Relaxed structures: Fm-3m Pt(100) on Fdd2 Y3Ge5(001)

6 cells of Pt(100) on 1 of Y3Ge5(001), with [01-1] along [100]; the film is strained by +3.7% and +3.2% in the plane and −5.9% along its normal. The learned potential PET-MAD placed the film on the substrate, for up to three pairs of terminations. DFT then relaxed up to 6 Å on each side of the interface, with the rest of the substrate held and the rest of the film rigid, and the same atoms of each slab alone.

The interface (Ge20Pt36Y12), relaxed in r2SCAN+rVV10:
68
Lattice="5.7444 0 0 -2.8722 8.6555 0 0 0 38.4" pbc="T T F"
Ge 1.438 1.596 7.586
Ge 1.439 7.066 7.585
Y 4.266 1.355 8.608
Y -1.39 7.3 8.621
Y 1.438 4.33 8.824
Ge -1.435 4.328 9.485
Ge 1.263 1.289 10.015
Ge 1.608 7.368 10.015
Ge 2.96 2.829 11.068
Ge -0.089 5.826 11.068
Y -0.036 2.88 12.15
Y 2.907 5.777 12.147
Y 2.872 0.001 12.235
Ge 0 0 13.041
Ge 2.526 3.21 13.55
Ge 0.346 5.446 13.55
Ge 4.303 1.514 14.495
Ge -1.431 7.142 14.495
Y 1.349 1.426 15.55
Y 4.307 4.329 15.642
Y 1.522 7.231 15.551
Ge 1.435 4.329 16.403
Ge 3.884 1.056 17.022
Ge -1.017 7.599 17.019
Ge -0.022 2.819 17.785
Ge 2.89 5.837 17.786
Y -0.001 0.001 19.133
Y 2.85 2.937 19.088
Y 0.019 5.721 19.087
Ge 2.871 0.001 19.951
Ge -0.017 2.865 20.22
Ge 2.887 5.793 20.221
Pt 1.47 1.413 21.488
Pt 4.274 1.407 21.504
Pt 1.435 4.329 21.528
Pt 4.307 4.329 21.544
Pt 1.4 7.245 21.489
Pt -1.404 7.252 21.504
Pt 2.87 0.002 23.474
Pt 5.743 0.002 23.506
Pt 0.008 2.875 23.479
Pt 2.869 2.876 23.519
Pt 0 5.782 23.519
Pt 2.86 5.783 23.479
Pt 1.435 1.439 25.365
Pt 4.308 1.443 25.358
Pt 1.434 4.329 25.361
Pt 4.306 4.329 25.357
Pt -1.44 7.216 25.358
Pt 1.432 7.22 25.365
Pt 2.87 0.001 27.185
Pt 5.742 0.001 27.185
Pt -0.003 2.887 27.185
Pt 2.87 2.887 27.185
Pt -0.003 5.772 27.185
Pt 2.87 5.772 27.185
Pt 1.436 1.444 29.035
Pt 4.309 1.444 29.035
Pt -1.436 4.329 29.035
Pt 1.436 4.329 29.035
Pt -1.436 7.214 29.035
Pt 1.436 7.214 29.035
Pt 0.002 0.003 30.836
Pt 2.874 0.003 30.836
Pt 0.002 2.888 30.836
Pt 2.874 2.888 30.836
Pt 0.002 5.773 30.836
Pt 2.874 5.773 30.836

The strained slab of Fm-3m Pt(100) alone (Pt36), relaxed in r2SCAN+rVV10:
36
Lattice="5.7444 0 0 -2.8722 8.6555 0 0 0 22.4" pbc="T T F"
Pt 1.432 1.445 6.647
Pt 4.304 1.445 6.647
Pt 1.432 4.33 6.647
Pt 4.304 4.33 6.647
Pt -1.44 7.216 6.647
Pt 1.432 7.216 6.647
Pt 2.868 0.003 8.453
Pt 5.74 0.003 8.453
Pt -0.005 2.888 8.453
Pt 2.868 2.888 8.453
Pt -0.004 5.773 8.453
Pt 2.868 5.773 8.453
Pt 1.431 1.445 10.288
Pt 4.303 1.445 10.288
Pt 1.431 4.33 10.288
Pt 4.303 4.33 10.288
Pt -1.441 7.215 10.288
Pt 1.431 7.215 10.288
Pt 2.866 0.002 12.126
Pt 5.739 0.002 12.126
Pt -0.006 2.887 12.126
Pt 2.866 2.887 12.126
Pt -0.006 5.773 12.126
Pt 2.866 5.773 12.126
Pt 1.433 1.445 13.976
Pt 4.305 1.445 13.976
Pt 1.433 4.33 13.976
Pt 4.305 4.33 13.976
Pt -1.439 7.215 13.976
Pt 1.433 7.215 13.976
Pt -0.001 0.004 15.777
Pt 2.871 0.004 15.777
Pt -0.001 2.889 15.777
Pt 2.871 2.889 15.777
Pt -0.001 5.774 15.777
Pt 2.871 5.774 15.777
